Relaxed crystal structures

Ta3FeH8 (Pm-3m), relaxed in r2SCAN:
{"group": "Pm-3m", "cell": {"a": 4.429}, "sites": [["Ta", "3c", 0, 0.5, 0.5], ["Fe", "1a", 0, 0, 0], ["H", "8g", 0.2387, 0.2387, 0.2387]]}

TaFeGe (Pnma), relaxed in r2SCAN:
{"group": "Pnma", "cell": {"a": 6.414, "b": 3.564, "c": 7.627}, "sites": [["Ta", "4c", 0.0378, 0.25, 0.6627], ["Fe", "4c", 0.1351, 0.25, 0.0616], ["Ge", "4c", 0.7634, 0.25, 0.1357]]}

La2FeGe6 (Amm2), relaxed in r2SCAN:
{"group": "Amm2", "cell": {"a": 4.281, "b": 4.14, "c": 22.116}, "sites": [["La", "2b", 0.5, 0, 0.167], ["La", "2b", 0.5, 0, 0.8349], ["Fe", "2a", 0, 0, 0.3994], ["Ge", "2a", 0, 0, 0.0617], ["Ge", "2a", 0, 0, 0.9506], ["Ge", "2a", 0, 0, 0.2887], ["Ge", "2a", 0, 0, 0.7193], ["Ge", "2b", 0.5, 0, 0.4483], ["Ge", "2b", 0.5, 0, 0.5594]]}

FeGe2Te3 (Cm), relaxed in r2SCAN:
{"group": "Cm", "cell": {"a": 7.527, "b": 4.096, "c": 10.177, "beta": 92.82}, "sites": [["Fe", "2a", 0, 0, 0], ["Ge", "2a", 0.3223, 0, 0.3404], ["Ge", "2a", 0.6745, 0, 0.6785], ["Te", "2a", 0.3028, 0, 0.8679], ["Te", "2a", 0.6004, 0, 0.1749], ["Te", "2a", 0.9627, 0, 0.5185]]}

Fe5Ge2Te2 (P-3m1), relaxed in r2SCAN:
{"group": "P-3m1", "cell": {"a": 4.041, "c": 11.244}, "sites": [["Fe", "1a", 0, 0, 0], ["Fe", "2c", 0, 0, 0.2231], ["Fe", "2d", "1/3", "2/3", 0.1252], ["Ge", "2d", "2/3", "1/3", 0.1058], ["Te", "2d", "1/3", "2/3", 0.352]]}

Fe3Ge8Te8 (Cm), relaxed in r2SCAN:
{"group": "Cm", "cell": {"a": 7.199, "b": 4.149, "c": 32.616, "beta": 94.61}, "sites": [["Fe", "2a", 0, 0, 0], ["Fe", "2a", 0.005, 0, 0.9273], ["Fe", "2a", 0.3521, 0, 0.9579], ["Ge", "2a", 0.0407, 0, 0.1153], ["Ge", "2a", 0.1676, 0, 0.4583], ["Ge", "2a", 0.2928, 0, 0.8003], ["Ge", "2a", 0.4166, 0, 0.2304], ["Ge", "2a", 0.5429, 0, 0.5722], ["Ge", "2a", 0.6756, 0, 0.9382], ["Ge", "2a", 0.7922, 0, 0.3444], ["Ge", "2a", 0.918, 0, 0.6862], ["Te", "2a", 0.0997, 0, 0.2754], ["Te", "2a", 0.226, 0, 0.6171], ["Te", "2a", 0.3478, 0, 0.0391], ["Te", "2a", 0.4752, 0, 0.3893], ["Te", "2a", 0.6012, 0, 0.7311], ["Te", "2a", 0.7244, 0, 0.1613], ["Te", "2a", 0.8506, 0, 0.5032], ["Te", "2a", 0.976, 0, 0.8449]]}

GeTe (R3m), no spin, relaxed in r2SCAN:
{"group": "R3m", "cell": {"a": 4.187, "c": 11.059}, "sites": [["Ge", "3a", 0, 0, 0.236], ["Te", "3a", 0, 0, 0.7724]]}

K6Fe2Ge5As7 (Cm), relaxed in r2SCAN:
{"group": "Cm", "cell": {"a": 6.765, "b": 3.936, "c": 39.119, "beta": 90.59}, "sites": [["K", "2a", 0, 0, 0], ["K", "2a", 0.0044, 0, 0.1584], ["K", "2a", 0.0082, 0, 0.3168], ["K", "2a", 0.0125, 0, 0.4752], ["K", "2a", 0.0179, 0, 0.6336], ["K", "2a", 0.9943, 0, 0.8415], ["Fe", "2a", 0.3558, 0, 0.7188], ["Fe", "2a", 0.6566, 0, 0.7574], ["Ge", "2a", 0.6632, 0, 0.9075], ["Ge", "2a", 0.668, 0, 0.0659], ["Ge", "2a", 0.672, 0, 0.2243], ["Ge", "2a", 0.6759, 0, 0.3827], ["Ge", "2a", 0.6808, 0, 0.5411], ["As", "2a", 0.3246, 0, 0.7804], ["As", "2a", 0.3313, 0, 0.9379], ["As", "2a", 0.3361, 0, 0.0963], ["As", "2a", 0.34, 0, 0.2547], ["As", "2a", 0.344, 0, 0.4131], ["As", "2a", 0.3489, 0, 0.5714], ["As", "2a", 0.6879, 0, 0.6959]]}

Rb6Fe2Ge5As7 (Cm), relaxed in r2SCAN:
{"group": "Cm", "cell": {"a": 6.837, "b": 3.98, "c": 40.684, "beta": 90.62}, "sites": [["Rb", "2a", 0, 0, 0], ["Rb", "2a", 0.0042, 0, 0.1585], ["Rb", "2a", 0.0089, 0, 0.317], ["Rb", "2a", 0.0148, 0, 0.4755], ["Rb", "2a", 0.989, 0, 0.6828], ["Rb", "2a", 0.9952, 0, 0.8414], ["Fe", "2a", 0.3524, 0, 0.561], ["Fe", "2a", 0.6517, 0, 0.5985], ["Ge", "2a", 0.6581, 0, 0.7494], ["Ge", "2a", 0.6634, 0, 0.9079], ["Ge", "2a", 0.6677, 0, 0.0664], ["Ge", "2a", 0.6721, 0, 0.225], ["Ge", "2a", 0.6774, 0, 0.3834], ["As", "2a", 0.3197, 0, 0.62], ["As", "2a", 0.3262, 0, 0.7783], ["As", "2a", 0.3315, 0, 0.9367], ["As", "2a", 0.3358, 0, 0.0952], ["As", "2a", 0.3401, 0, 0.2537], ["As", "2a", 0.3455, 0, 0.4122], ["As", "2a", 0.6844, 0, 0.5395]]}

Rb6Fe2Ge5As7 (R3m), relaxed in PBEsol:
{"group": "R3m", "cell": {"a": 3.893, "c": 120.945}, "sites": [["Fe", "3a", 0, 0, 0.6728], ["Fe", "3a", 0, 0, 0.3267], ["As", "3a", 0, 0, 0.3455], ["As", "3a", 0, 0, 0.654], ["Rb", "3a", 0, 0, 0.0336], ["Rb", "3a", 0, 0, 0.7534], ["Rb", "3a", 0, 0, 0.14], ["Rb", "3a", 0, 0, 0.8599], ["Rb", "3a", 0, 0, 0.2464], ["Rb", "3a", 0, 0, 0.9663], ["As", "3a", 0, 0, 0.7212], ["As", "3a", 0, 0, 0.1078], ["As", "3a", 0, 0, 0.8277], ["As", "3a", 0, 0, 0.2142], ["As", "3a", 0, 0, 0.9341], ["Ge", "3a", 0, 0, 0.3978], ["Ge", "3a", 0, 0, 0.451], ["Ge", "3a", 0, 0, 0.5042], ["Ge", "3a", 0, 0, 0.5574], ["Ge", "3a", 0, 0, 0.6106]]}
